Relaxed crystal structures

Zr2TiGe6 (Cmcm), relaxed in r2SCAN:
{"group": "Cmcm", "cell": {"a": 11.258, "b": 15.006, "c": 3.738}, "sites": [["Ti", "4c", 0, 0.1101, 0.25], ["Zr", "8g", 0.3305, 0.1055, 0.25], ["Ge", "4c", 0, 0.7519, 0.25], ["Ge", "8g", 0.3348, 0.7489, 0.25], ["Ge", "4c", 0, 0.4416, 0.25], ["Ge", "8g", 0.3444, 0.4413, 0.25]]}

Zr2TiPb2C2 (R-3m), relaxed in r2SCAN:
{"group": "R-3m", "cell": {"a": 3.309, "c": 40.061}, "sites": [["Ti", "3a", 0, 0, 0], ["C", "6c", 0, 0, 0.3023], ["Zr", "6c", 0, 0, 0.3938], ["Pb", "6c", 0, 0, 0.1272]]}

Zr4Ti2In2C3Bi2 (P-3m1), relaxed in r2SCAN:
{"group": "P-3m1", "cell": {"a": 3.318, "c": 26.133}, "sites": [["C", "1a", 0, 0, 0], ["Ti", "2d", "1/3", "2/3", 0.0407], ["In", "2d", "1/3", "2/3", 0.8687], ["Zr", "2d", "1/3", "2/3", 0.2281], ["C", "2c", 0, 0, 0.2763], ["Zr", "2d", "1/3", "2/3", 0.6761], ["Bi", "2d", "1/3", "2/3", 0.4232]]}

Zr8Ti4In4C6Bi3As (P-3m1), relaxed in PBEsol:
{"group": "P-3m1", "cell": {"a": 6.535, "c": 25.506}, "sites": [["C", "1a", 0, 0, 0], ["C", "3e", 0.5, 0, 0], ["Ti", "6i", 0.1667, 0.8333, 0.0416], ["Ti", "2d", "1/3", "2/3", 0.9584], ["In", "6i", 0.8334, 0.1666, 0.1339], ["In", "2d", "1/3", "2/3", 0.134], ["Zr", "6i", 0.1665, 0.8335, 0.2326], ["Zr", "2d", "1/3", "2/3", 0.7675], ["C", "2c", 0, 0, 0.2818], ["C", "6i", 0.5002, 0.4998, 0.2817], ["Zr", "6i", 0.8327, 0.1673, 0.3311], ["Zr", "2d", "1/3", "2/3", 0.3305], ["Bi", "6i", 0.1671, 0.8329, 0.4323], ["As", "2d", "1/3", "2/3", 0.5826]]}

Zr2TiPb2C2 (P-3m1), relaxed in r2SCAN:
{"group": "P-3m1", "cell": {"a": 3.314, "c": 13.244}, "sites": [["Ti", "1a", 0, 0, 0], ["C", "2d", "1/3", "2/3", 0.9062], ["Zr", "2d", "1/3", "2/3", 0.1825], ["Pb", "2c", 0, 0, 0.3787]]}

Zr24Ti8InPb18C16As (P3m1), relaxed in r2SCAN:
{"group": "P3m1", "cell": {"a": 6.7, "c": 32.817}, "sites": [["Pb", "3d", 0.8348, 0.1652, 0.0488], ["Pb", "1b", "1/3", "2/3", 0.0449], ["Zr", "3d", 0.1677, 0.8323, 0.1277], ["Zr", "1c", "2/3", "1/3", 0.1275], ["C", "1a", 0, 0, 0.1656], ["C", "3d", 0.5002, 0.4998, 0.166], ["Zr", "3d", 0.8334, 0.1666, 0.2036], ["Zr", "1b", "1/3", "2/3", 0.2037], ["Pb", "3d", 0.1666, 0.8334, 0.2804], ["Pb", "1c", "2/3", "1/3", 0.2804], ["Ti", "3d", 0.8336, 0.1664, 0.3524], ["Ti", "1b", "1/3", "2/3", 0.3522], ["C", "1a", 0, 0, 0.3843], ["C", "3d", 0.5004, 0.4996, 0.3839], ["Ti", "3d", 0.1683, 0.8317, 0.4157], ["Ti", "1c", "2/3", "1/3", 0.4157], ["Pb", "3d", 0.8337, 0.1663, 0.4876], ["In", "1b", "1/3", "2/3", 0.4877], ["Zr", "3d", 0.1677, 0.8323, 0.5646], ["Zr", "1c", "2/3", "1/3", 0.5646], ["C", "1a", 0, 0, 0.6021], ["C", "3d", 0.5002, 0.4998, 0.6025], ["Zr", "3d", 0.8333, 0.1667, 0.6401], ["Zr", "1b", "1/3", "2/3", 0.6403], ["Pb", "3d", 0.1662, 0.8338, 0.7166], ["Pb", "1c", "2/3", "1/3", 0.7167], ["Zr", "3d", 0.8334, 0.1666, 0.7929], ["Zr", "1b", "1/3", "2/3", 0.7928], ["C", "1a", 0, 0, 0.8306], ["C", "3d", 0.4997, 0.5003, 0.8307], ["Zr", "3d", 0.1679, 0.8321, 0.8691], ["Zr", "1c", "2/3", "1/3", 0.8689], ["Pb", "3d", 0.8352, 0.1648, 0.949], ["As", "1b", "1/3", "2/3", 0.9327]]}

Zr28Ti8CoIn8Pb8C20Bi3 (Cm), relaxed in r2SCAN:
{"group": "Cm", "cell": {"a": 11.529, "b": 6.658, "c": 36.167, "beta": 95.74}, "sites": [["Zr", "2a", 0, 0, 0], ["Zr", "2a", 0.0183, 0, 0.5299], ["Zr", "2a", 0.0441, 0, 0.1404], ["Zr", "2a", 0.145, 0, 0.9308], ["Zr", "2a", 0.2329, 0, 0.2124], ["Zr", "2a", 0.374, 0, 0.5996], ["Zr", "2a", 0.4221, 0, 0.2839], ["Zr", "2a", 0.5, 0, 0], ["Zr", "2a", 0.5196, 0, 0.5308], ["Zr", "2a", 0.544, 0, 0.1404], ["Zr", "2a", 0.6449, 0, 0.9308], ["Zr", "2a", 0.7331, 0, 0.2121], ["Zr", "2a", 0.8744, 0, 0.5996], ["Zr", "2a", 0.9205, 0, 0.2843], ["Zr", "4b", 0.1246, 0.2493, 0.5997], ["Zr", "4b", 0.1738, 0.2537, 0.2849], ["Zr", "4b", 0.25, 0.25, 0], ["Zr", "4b", 0.2696, 0.2512, 0.53], ["Zr", "4b", 0.2941, 0.25, 0.1404], ["Zr", "4b", 0.3949, 0.25, 0.9308], ["Zr", "4b", 0.4836, 0.2503, 0.2123], ["Ti", "2a", 0.1023, 0, 0.7948], ["Ti", "2a", 0.4171, 0, 0.7359], ["Ti", "2a", 0.6022, 0, 0.7949], ["Ti", "2a", 0.917, 0, 0.7359], ["Ti", "4b", 0.167, 0.2501, 0.7358], ["Ti", "4b", 0.3522, 0.25, 0.7948], ["Co", "2a", 0.7947, 0, 0.3449], ["In", "2a", 0.0633, 0, 0.6701], ["In", "2a", 0.456, 0, 0.8604], ["In", "2a", 0.5632, 0, 0.6701], ["In", "2a", 0.956, 0, 0.8604], ["In", "4b", 0.2061, 0.25, 0.8604], ["In", "4b", 0.3131, 0.2498, 0.6701], ["Pb", "2a", 0.189, 0, 0.0704], ["Pb", "2a", 0.3306, 0, 0.4574], ["Pb", "2a", 0.6889, 0, 0.0705], ["Pb", "2a", 0.8255, 0, 0.4474], ["Pb", "4b", 0.0801, 0.2496, 0.4573], ["Pb", "4b", 0.4388, 0.2498, 0.0704], ["C", "2a", 0.0798, 0, 0.2519], ["C", "2a", 0.1967, 0, 0.5646], ["C", "2a", 0.2596, 0, 0.7653], ["C", "2a", 0.3225, 0, 0.9655], ["C", "2a", 0.3876, 0, 0.173], ["C", "2a", 0.5784, 0, 0.2515], ["C", "2a", 0.6968, 0, 0.5651], ["C", "2a", 0.7596, 0, 0.7653], ["C", "2a", 0.8225, 0, 0.9655], ["C", "2a", 0.8877, 0, 0.1731], ["C", "4b", 0.0096, 0.25, 0.7653], ["C", "4b", 0.0725, 0.25, 0.9655], ["C", "4b", 0.1376, 0.25, 0.1731], ["C", "4b", 0.3288, 0.249, 0.2513], ["C", "4b", 0.4469, 0.2498, 0.5651], ["Bi", "2a", 0.2739, 0, 0.3561], ["Bi", "4b", 0.0235, 0.2482, 0.3556]]}

Zr2TiGe2C2 (P-3m1), relaxed in PBEsol:
{"group": "P-3m1", "cell": {"a": 3.212, "c": 11.636}, "sites": [["Ti", "1a", 0, 0, 0], ["C", "2d", "1/3", "2/3", 0.8946], ["Zr", "2d", "1/3", "2/3", 0.2116], ["Ge", "2c", 0, 0, 0.3959]]}

ZrTiBCAs (P-3m1), relaxed in r2SCAN:
{"group": "P-3m1", "cell": {"a": 3.153, "c": 16.82}, "sites": [["B", "2d", "1/3", "2/3", 0.0025], ["Ti", "2c", 0, 0, 0.0964], ["C", "2d", "1/3", "2/3", 0.8307], ["Zr", "2d", "1/3", "2/3", 0.2457], ["As", "2c", 0, 0, 0.3795]]}

Zr28Ti8In9Pb3C20Bi8As (P3m1), relaxed in r2SCAN:
{"group": "P3m1", "cell": {"a": 6.694, "c": 36.759}, "sites": [["As", "1a", 0, 0, 0.0031], ["Bi", "3d", 0.1696, 0.8304, 0.0615], ["Bi", "1c", "2/3", "1/3", 0.0627], ["Zr", "3d", 0.8335, 0.1665, 0.1321], ["Zr", "1b", "1/3", "2/3", 0.1332], ["C", "3d", 0.5001, 0.4999, 0.166], ["C", "1a", 0, 0, 0.1659], ["Zr", "3d", 0.1662, 0.8338, 0.2], ["Zr", "1c", "2/3", "1/3", 0.1999], ["In", "3d", 0.8333, 0.1667, 0.2686], ["In", "1b", "1/3", "2/3", 0.2687], ["Ti", "3d", 0.1667, 0.8333, 0.3328], ["Ti", "1c", "2/3", "1/3", 0.3328], ["C", "3d", 0.5, 0.5, 0.3615], ["C", "1a", 0, 0, 0.3615], ["Ti", "3d", 0.8334, 0.1666, 0.3903], ["Ti", "1b", "1/3", "2/3", 0.3903], ["In", "3d", 0.1667, 0.8333, 0.4544], ["In", "1c", "2/3", "1/3", 0.4545], ["Zr", "3d", 0.8335, 0.1665, 0.5232], ["Zr", "1b", "1/3", "2/3", 0.5231], ["C", "3d", 0.5002, 0.4998, 0.557], ["C", "1a", 0, 0, 0.5573], ["Zr", "3d", 0.1676, 0.8324, 0.5907], ["Zr", "1c", "2/3", "1/3", 0.5906], ["Pb", "3d", 0.8336, 0.1664, 0.6594], ["In", "1b", "1/3", "2/3", 0.6594], ["Zr", "3d", 0.1675, 0.8325, 0.7278], ["Zr", "1c", "2/3", "1/3", 0.7279], ["C", "3d", 0.5002, 0.4998, 0.7596], ["C", "1a", 0, 0, 0.7594], ["Zr", "3d", 0.8333, 0.1667, 0.7978], ["Zr", "1b", "1/3", "2/3", 0.7978], ["C", "3d", 0.1666, 0.8334, 0.8363], ["C", "1c", "2/3", "1/3", 0.836], ["Zr", "3d", 0.4997, 0.5003, 0.8679], ["Zr", "1a", 0, 0, 0.8683], ["Bi", "3d", 0.8301, 0.1699, 0.9377], ["Bi", "1b", "1/3", "2/3", 0.9379]]}

Zr28Ti8In9Pb4C20Bi7Te (Cm), relaxed in r2SCAN:
{"group": "Cm", "cell": {"a": 11.571, "b": 6.682, "c": 38.213, "beta": 89.96}, "sites": [["Te", "2a", 0.1688, 0, 0.0041], ["Pb", "2a", 0.1675, 0, 0.0757], ["Bi", "2a", 0.6662, 0, 0.0743], ["Bi", "4b", 0.4182, 0.2481, 0.0743], ["Zr", "2a", 0.3356, 0, 0.1422], ["Zr", "2a", 0.8341, 0, 0.1417], ["Zr", "4b", 0.0833, 0.2524, 0.1422], ["C", "2a", 0.0006, 0, 0.1745], ["C", "2a", 0.5007, 0, 0.1748], ["C", "4b", 0.2507, 0.2502, 0.1745], ["Zr", "2a", 0.1672, 0, 0.2072], ["Zr", "2a", 0.6674, 0, 0.2074], ["Zr", "4b", 0.4172, 0.2503, 0.2074], ["In", "2a", 0.3336, 0, 0.2733], ["In", "2a", 0.8338, 0, 0.2733], ["In", "4b", 0.0839, 0.2497, 0.2733], ["Ti", "2a", 0.1669, 0, 0.3352], ["Ti", "2a", 0.6669, 0, 0.3351], ["Ti", "4b", 0.4169, 0.25, 0.3351], ["C", "2a", 0.0002, 0, 0.3627], ["C", "2a", 0.5002, 0, 0.3627], ["C", "4b", 0.2502, 0.25, 0.3628], ["Ti", "2a", 0.3335, 0, 0.3905], ["Ti", "2a", 0.8335, 0, 0.3905], ["Ti", "4b", 0.0834, 0.2501, 0.3905], ["In", "2a", 0.1667, 0, 0.4522], ["In", "2a", 0.6666, 0, 0.4523], ["In", "4b", 0.4167, 0.25, 0.4522], ["Zr", "2a", 0.3332, 0, 0.5184], ["Zr", "2a", 0.8333, 0, 0.5185], ["Zr", "4b", 0.0831, 0.2498, 0.5185], ["C", "2a", -0.0002, 0, 0.5513], ["C", "2a", 0.5, 0, 0.551], ["C", "4b", 0.2497, 0.2503, 0.5511], ["Zr", "2a", 0.1673, 0, 0.5835], ["Zr", "2a", 0.6664, 0, 0.5834], ["Zr", "4b", 0.4159, 0.2486, 0.5835], ["In", "2a", 0.333, 0, 0.6496], ["Pb", "2a", 0.8332, 0, 0.6497], ["Pb", "4b", 0.0828, 0.2496, 0.6497], ["Zr", "2a", 0.167, 0, 0.7153], ["Zr", "2a", 0.6662, 0, 0.7154], ["Zr", "4b", 0.4157, 0.2488, 0.7153], ["C", "2a", -0.0005, 0, 0.7459], ["C", "2a", 0.4997, 0, 0.7461], ["C", "4b", 0.2493, 0.2503, 0.7461], ["Zr", "2a", 0.3326, 0, 0.7829], ["Zr", "2a", 0.8327, 0, 0.7829], ["Zr", "4b", 0.0827, 0.2498, 0.7828], ["C", "2a", 0.1659, 0, 0.8199], ["C", "2a", 0.666, 0, 0.8199], ["C", "4b", 0.4159, 0.2501, 0.8199], ["Zr", "2a", -0.0008, 0, 0.8507], ["Zr", "2a", 0.4993, 0, 0.8504], ["Zr", "4b", 0.2492, 0.25, 0.8507], ["Bi", "2a", 0.333, 0, 0.9181], ["Bi", "2a", 0.8325, 0, 0.9183], ["Bi", "4b", 0.0821, 0.2509, 0.9181]]}

Zr28Ti8TlIn7Pb6C20Bi6Te (Cm), relaxed in r2SCAN:
{"group": "Cm", "cell": {"a": 11.586, "b": 6.697, "c": 37.633, "beta": 87.01}, "sites": [["Te", "2a", 0.1754, 0, -0.0037], ["Pb", "2a", 0.2589, 0, 0.069], ["Bi", "2a", 0.7386, 0, 0.071], ["Bi", "4b", 0.4944, 0.2583, 0.071], ["Zr", "2a", 0.3982, 0, 0.1395], ["Zr", "2a", 0.8974, 0, 0.1392], ["Zr", "4b", 0.1471, 0.251, 0.1392], ["C", "2a", 0.0584, 0, 0.1723], ["C", "2a", 0.5588, 0, 0.1723], ["C", "4b", 0.3085, 0.25, 0.1724], ["Zr", "2a", 0.2195, 0, 0.2056], ["Zr", "2a", 0.7196, 0, 0.2056], ["Zr", "4b", 0.4696, 0.2503, 0.2057], ["In", "2a", 0.3742, 0, 0.2727], ["In", "2a", 0.8754, 0, 0.2727], ["In", "4b", 0.125, 0.2504, 0.2727], ["Ti", "2a", 0.1975, 0, 0.3356], ["Ti", "2a", 0.6977, 0, 0.3355], ["Ti", "4b", 0.4474, 0.2503, 0.3355], ["C", "2a", 0.0264, 0, 0.3636], ["C", "2a", 0.5262, 0, 0.3632], ["C", "4b", 0.2759, 0.2495, 0.3636], ["Ti", "2a", 0.3562, 0, 0.3917], ["Ti", "2a", 0.8547, 0, 0.3917], ["Ti", "4b", 0.1039, 0.2523, 0.3917], ["Pb", "2a", 0.1776, 0, 0.4541], ["In", "2a", 0.6777, 0, 0.4542], ["In", "4b", 0.4273, 0.2505, 0.4542], ["Zr", "2a", 0.3337, 0, 0.5215], ["Zr", "2a", 0.8328, 0, 0.5214], ["Zr", "4b", 0.0824, 0.2513, 0.5214], ["C", "2a", -0.0059, 0, 0.5544], ["C", "2a", 0.4939, 0, 0.5546], ["C", "4b", 0.2438, 0.2497, 0.5544], ["Zr", "2a", 0.155, 0, 0.5873], ["Zr", "2a", 0.6552, 0, 0.5874], ["Zr", "4b", 0.405, 0.2502, 0.5874], ["Pb", "2a", 0.3104, 0, 0.6544], ["Pb", "2a", 0.8104, 0, 0.6545], ["Pb", "4b", 0.0603, 0.25, 0.6545], ["Zr", "2a", 0.1323, 0, 0.721], ["Zr", "2a", 0.6323, 0, 0.7211], ["Zr", "4b", 0.3824, 0.2502, 0.721], ["C", "2a", -0.0396, 0, 0.7523], ["C", "2a", 0.4603, 0, 0.7522], ["C", "4b", 0.2104, 0.2498, 0.7522], ["Zr", "2a", 0.2873, 0, 0.7896], ["Zr", "2a", 0.7876, 0, 0.7896], ["Zr", "4b", 0.0374, 0.2496, 0.7896], ["C", "2a", 0.1143, 0, 0.8272], ["C", "2a", 0.6145, 0, 0.8271], ["C", "4b", 0.3644, 0.2498, 0.8271], ["Zr", "2a", -0.0576, 0, 0.8585], ["Zr", "2a", 0.4429, 0, 0.858], ["Zr", "4b", 0.1921, 0.2514, 0.8583], ["Tl", "2a", 0.2725, 0, 0.9249], ["Bi", "2a", 0.7622, 0, 0.9263], ["Bi", "4b", 0.0151, 0.2491, 0.9264]]}

Zr28Ti8In8Pb5SnC20Bi6Te (Cm), relaxed in PBEsol:
{"group": "Cm", "cell": {"a": 11.458, "b": 6.615, "c": 37.789, "beta": 85.15}, "sites": [["Te", "2a", 0.2354, 0, 0.9917], ["Pb", "2a", 0.294, 0, 0.0715], ["Bi", "2a", 0.7922, 0, 0.0735], ["Bi", "4b", 0.5422, 0.2491, 0.0733], ["Zr", "2a", 0.4383, 0, 0.1425], ["Zr", "2a", 0.9389, 0, 0.142], ["Zr", "4b", 0.1886, 0.2501, 0.1422], ["C", "2a", 0.0961, 0, 0.1751], ["C", "2a", 0.5961, 0, 0.175], ["C", "4b", 0.3461, 0.2502, 0.1752], ["Zr", "2a", 0.2534, 0, 0.2082], ["Zr", "2a", 0.7536, 0, 0.2081], ["Zr", "4b", 0.5036, 0.25, 0.2081], ["In", "2a", 0.4017, 0, 0.2746], ["In", "2a", 0.9017, 0, 0.2745], ["In", "4b", 0.1517, 0.2499, 0.2746], ["Ti", "2a", 0.2177, 0, 0.3368], ["Ti", "2a", 0.7177, 0, 0.3368], ["Ti", "4b", 0.4677, 0.25, 0.3367], ["C", "2a", 0.0433, 0, 0.3646], ["C", "2a", 0.5432, 0, 0.3646], ["C", "4b", 0.2932, 0.25, 0.3646], ["Ti", "2a", 0.3688, 0, 0.3926], ["Ti", "2a", 0.8688, 0, 0.3926], ["Ti", "4b", 0.1188, 0.25, 0.3926], ["In", "2a", 0.1847, 0, 0.4547], ["In", "2a", 0.6848, 0, 0.4547], ["In", "4b", 0.4347, 0.2499, 0.4547], ["Zr", "2a", 0.3328, 0, 0.5214], ["Zr", "2a", 0.8328, 0, 0.5214], ["Zr", "4b", 0.0828, 0.25, 0.5214], ["C", "2a", 0.9903, 0, 0.5541], ["C", "2a", 0.4903, 0, 0.5541], ["C", "4b", 0.2403, 0.25, 0.5541], ["Zr", "2a", 0.1478, 0, 0.5869], ["Zr", "2a", 0.6478, 0, 0.5869], ["Zr", "4b", 0.3978, 0.25, 0.5869], ["Pb", "2a", 0.296, 0, 0.6537], ["Pb", "2a", 0.7956, 0, 0.6537], ["Pb", "4b", 0.046, 0.2498, 0.6537], ["Zr", "2a", 0.1107, 0, 0.7199], ["Zr", "2a", 0.6107, 0, 0.7199], ["Zr", "4b", 0.3607, 0.25, 0.7198], ["C", "2a", 0.9354, 0, 0.751], ["C", "2a", 0.4353, 0, 0.751], ["C", "4b", 0.1854, 0.2499, 0.751], ["Zr", "2a", 0.2585, 0, 0.788], ["Zr", "2a", 0.7586, 0, 0.7879], ["Zr", "4b", 0.0082, 0.2499, 0.7879], ["C", "2a", 0.0815, 0, 0.825], ["C", "2a", 0.5813, 0, 0.8246], ["C", "4b", 0.3314, 0.25, 0.8252], ["Zr", "2a", 0.906, 0, 0.8566], ["Zr", "2a", 0.4073, 0, 0.8564], ["Zr", "4b", 0.1555, 0.2517, 0.8559], ["Sn", "2a", 0.2159, 0, 0.9197], ["Bi", "2a", 0.7179, 0, 0.9246], ["Bi", "4b", -0.0303, 0.2529, 0.9251]]}

Zr28Ti8In8Pb5SnC20Bi6Te (Cm), relaxed in r2SCAN:
{"group": "Cm", "cell": {"a": 11.57, "b": 6.68, "c": 38.254, "beta": 87.1}, "sites": [["Te", "2a", 0.2545, 0, 0.9881], ["Pb", "2a", 0.2412, 0, 0.0728], ["Bi", "2a", 0.7402, 0, 0.0772], ["Bi", "4b", 0.4905, 0.2496, 0.0772], ["Zr", "2a", 0.3951, 0, 0.1449], ["Zr", "2a", 0.8958, 0, 0.1448], ["Zr", "4b", 0.1461, 0.249, 0.1449], ["C", "2a", 0.0568, 0, 0.1776], ["C", "2a", 0.5571, 0, 0.1772], ["C", "4b", 0.3071, 0.2502, 0.1776], ["Zr", "2a", 0.2182, 0, 0.2103], ["Zr", "2a", 0.7181, 0, 0.2102], ["Zr", "4b", 0.4683, 0.2497, 0.2102], ["In", "2a", 0.3737, 0, 0.2762], ["In", "2a", 0.8739, 0, 0.2761], ["In", "4b", 0.1238, 0.25, 0.2762], ["Ti", "2a", 0.1968, 0, 0.338], ["Ti", "2a", 0.6969, 0, 0.338], ["Ti", "4b", 0.4468, 0.25, 0.338], ["C", "2a", 0.0256, 0, 0.3657], ["C", "2a", 0.5256, 0, 0.3656], ["C", "4b", 0.2755, 0.25, 0.3657], ["Ti", "2a", 0.3543, 0, 0.3935], ["Ti", "2a", 0.8542, 0, 0.3935], ["Ti", "4b", 0.1042, 0.2501, 0.3935], ["In", "2a", 0.1773, 0, 0.4551], ["In", "2a", 0.6773, 0, 0.4551], ["In", "4b", 0.4272, 0.25, 0.4551], ["Zr", "2a", 0.3328, 0, 0.5214], ["Zr", "2a", 0.8328, 0, 0.5214], ["Zr", "4b", 0.0828, 0.25, 0.5214], ["C", "2a", 0.994, 0, 0.5539], ["C", "2a", 0.494, 0, 0.5539], ["C", "4b", 0.2441, 0.25, 0.5539], ["Zr", "2a", 0.1553, 0, 0.5863], ["Zr", "2a", 0.6553, 0, 0.5863], ["Zr", "4b", 0.4053, 0.25, 0.5863], ["Pb", "2a", 0.3109, 0, 0.6525], ["Pb", "2a", 0.8108, 0, 0.6526], ["Pb", "4b", 0.061, 0.2501, 0.6525], ["Zr", "2a", 0.1333, 0, 0.7181], ["Zr", "2a", 0.6332, 0, 0.7181], ["Zr", "4b", 0.3833, 0.25, 0.7181], ["C", "2a", 0.9615, 0, 0.7489], ["C", "2a", 0.4614, 0, 0.7489], ["C", "4b", 0.2115, 0.2499, 0.7489], ["Zr", "2a", 0.2887, 0, 0.7857], ["Zr", "2a", 0.7888, 0, 0.7856], ["Zr", "4b", 0.0386, 0.2499, 0.7856], ["C", "2a", 0.1158, 0, 0.8226], ["C", "2a", 0.6159, 0, 0.8222], ["C", "4b", 0.3658, 0.2499, 0.8226], ["Zr", "2a", 0.944, 0, 0.8538], ["Zr", "2a", 0.4451, 0, 0.8533], ["Zr", "4b", 0.1935, 0.2516, 0.8533], ["Sn", "2a", 0.2667, 0, 0.917], ["Bi", "2a", 0.7642, 0, 0.9211], ["Bi", "4b", 1.017, 0.2529, 0.9211]]}

Zr28Ti8In8Pb5SnC20Bi6Te (Cm), relaxed in r2SCAN:
{"group": "Cm", "cell": {"a": 11.597, "b": 6.691, "c": 37.365, "beta": 90.57}, "sites": [["Pb", "2a", 0.99, 0, 0.996], ["Te", "2a", 0.1556, 0, 0.0777], ["Bi", "2a", 0.6558, 0, 0.0709], ["Bi", "4b", 0.4041, 0.2483, 0.0716], ["Zr", "2a", 0.3246, 0, 0.14], ["Zr", "2a", 0.8238, 0, 0.1398], ["Zr", "4b", 0.0741, 0.251, 0.1398], ["C", "2a", -0.008, 0, 0.1727], ["C", "2a", 0.4919, 0, 0.1731], ["C", "4b", 0.2418, 0.2497, 0.1729], ["Zr", "2a", 0.1595, 0, 0.2065], ["Zr", "2a", 0.6597, 0, 0.2065], ["Zr", "4b", 0.4097, 0.2503, 0.2065], ["In", "2a", 0.3286, 0, 0.2739], ["In", "2a", 0.8286, 0, 0.2739], ["In", "4b", 0.0783, 0.2502, 0.2739], ["Ti", "2a", 0.1637, 0, 0.3372], ["Ti", "2a", 0.6637, 0, 0.3372], ["Ti", "4b", 0.4137, 0.2499, 0.3372], ["C", "2a", -0.0021, 0, 0.3653], ["C", "2a", 0.4979, 0, 0.3654], ["C", "4b", 0.2479, 0.25, 0.3653], ["Ti", "2a", 0.3322, 0, 0.3937], ["Ti", "2a", 0.8322, 0, 0.3937], ["Ti", "4b", 0.0822, 0.25, 0.3937], ["In", "2a", 0.1675, 0, 0.4567], ["In", "2a", 0.6674, 0, 0.4567], ["In", "4b", 0.4175, 0.25, 0.4567], ["Zr", "2a", 0.3363, 0, 0.5243], ["Zr", "2a", 0.8363, 0, 0.5243], ["Zr", "4b", 0.0863, 0.25, 0.5243], ["C", "2a", 0.004, 0, 0.5576], ["C", "2a", 0.504, 0, 0.5576], ["C", "4b", 0.254, 0.25, 0.5576], ["Zr", "2a", 0.1718, 0, 0.5907], ["Zr", "2a", 0.6718, 0, 0.5907], ["Zr", "4b", 0.4217, 0.25, 0.5907], ["Pb", "2a", 0.3405, 0, 0.6583], ["Pb", "2a", 0.8403, 0, 0.6584], ["Pb", "4b", 0.0905, 0.25, 0.6583], ["Zr", "2a", 0.1762, 0, 0.7256], ["Zr", "2a", 0.6763, 0, 0.7256], ["Zr", "4b", 0.4263, 0.25, 0.7256], ["C", "2a", 0.0105, 0, 0.7569], ["C", "2a", 0.5105, 0, 0.7569], ["C", "4b", 0.2607, 0.25, 0.7569], ["Zr", "2a", 0.345, 0, 0.7945], ["Zr", "2a", 0.8451, 0, 0.7945], ["Zr", "4b", 0.0952, 0.2502, 0.7945], ["C", "2a", 0.1795, 0, 0.8322], ["C", "2a", 0.6796, 0, 0.8324], ["C", "4b", 0.4298, 0.25, 0.8322], ["Zr", "2a", 0.0144, 0, 0.8635], ["Zr", "2a", 0.5129, 0, 0.8636], ["Zr", "4b", 0.2645, 0.2496, 0.8636], ["Bi", "2a", 0.3506, 0, 0.9322], ["Sn", "2a", 0.8467, 0, 0.929], ["Bi", "4b", 0.103, 0.2548, 0.9313]]}

Zr28Ti8In8Pb6SnC20Bi6 (Cm), no spin, relaxed in r2SCAN:
{"group": "Cm", "cell": {"a": 11.586, "b": 6.689, "c": 37.445, "beta": 90.1}, "sites": [["Pb", "2a", 0.998, 0, 0.999], ["Pb", "2a", 0.1802, 0, 0.0705], ["Bi", "2a", 0.6767, 0, 0.0739], ["Bi", "4b", 0.427, 0.2486, 0.0749], ["Zr", "2a", 0.3435, 0, 0.1428], ["Zr", "2a", 0.844, 0, 0.1426], ["Zr", "4b", 0.0953, 0.249, 0.1426], ["C", "2a", 1.0111, 0, 0.1757], ["C", "2a", 0.5114, 0, 0.1755], ["C", "4b", 0.2616, 0.2503, 0.1758], ["Zr", "2a", 0.1781, 0, 0.2093], ["Zr", "2a", 0.678, 0, 0.2092], ["Zr", "4b", 0.4284, 0.2499, 0.2091], ["In", "2a", 0.3452, 0, 0.2765], ["In", "2a", 0.8455, 0, 0.2764], ["In", "4b", 0.0953, 0.2502, 0.2765], ["Ti", "2a", 0.1789, 0, 0.3395], ["Ti", "2a", 0.6789, 0, 0.3395], ["Ti", "4b", 0.4289, 0.25, 0.3395], ["C", "2a", 1.0124, 0, 0.3677], ["C", "2a", 0.5124, 0, 0.3677], ["C", "4b", 0.2624, 0.25, 0.3677], ["Ti", "2a", 0.3459, 0, 0.396], ["Ti", "2a", 0.8459, 0, 0.396], ["Ti", "4b", 0.0959, 0.25, 0.396], ["In", "2a", 0.1795, 0, 0.4588], ["In", "2a", 0.6795, 0, 0.4588], ["In", "4b", 0.4295, 0.25, 0.4588], ["Zr", "2a", 0.3466, 0, 0.5264], ["Zr", "2a", 0.8466, 0, 0.5264], ["Zr", "4b", 0.0966, 0.25, 0.5264], ["C", "2a", 0.0134, 0, 0.5596], ["C", "2a", 0.5134, 0, 0.5596], ["C", "4b", 0.2634, 0.25, 0.5596], ["Zr", "2a", 0.1803, 0, 0.5926], ["Zr", "2a", 0.6803, 0, 0.5926], ["Zr", "4b", 0.4303, 0.25, 0.5926], ["Pb", "2a", 0.3473, 0, 0.6601], ["Pb", "2a", 0.8473, 0, 0.6601], ["Pb", "4b", 0.0973, 0.25, 0.6601], ["Zr", "2a", 0.1811, 0, 0.7272], ["Zr", "2a", 0.6812, 0, 0.7272], ["Zr", "4b", 0.4313, 0.25, 0.7272], ["C", "2a", 0.0146, 0, 0.7585], ["C", "2a", 0.5147, 0, 0.7585], ["C", "4b", 0.2647, 0.25, 0.7585], ["Zr", "2a", 0.3482, 0, 0.796], ["Zr", "2a", 0.8482, 0, 0.796], ["Zr", "4b", 0.0983, 0.2501, 0.796], ["C", "2a", 0.1816, 0, 0.8337], ["C", "2a", 0.6817, 0, 0.8338], ["C", "4b", 0.4319, 0.25, 0.8336], ["Zr", "2a", 0.0152, 0, 0.865], ["Zr", "2a", 0.5144, 0, 0.8651], ["Zr", "4b", 0.2658, 0.2497, 0.865], ["Bi", "2a", 0.3506, 0, 0.9335], ["Sn", "2a", 0.8468, 0, 0.931], ["Bi", "4b", 0.1029, 0.2542, 0.9325]]}
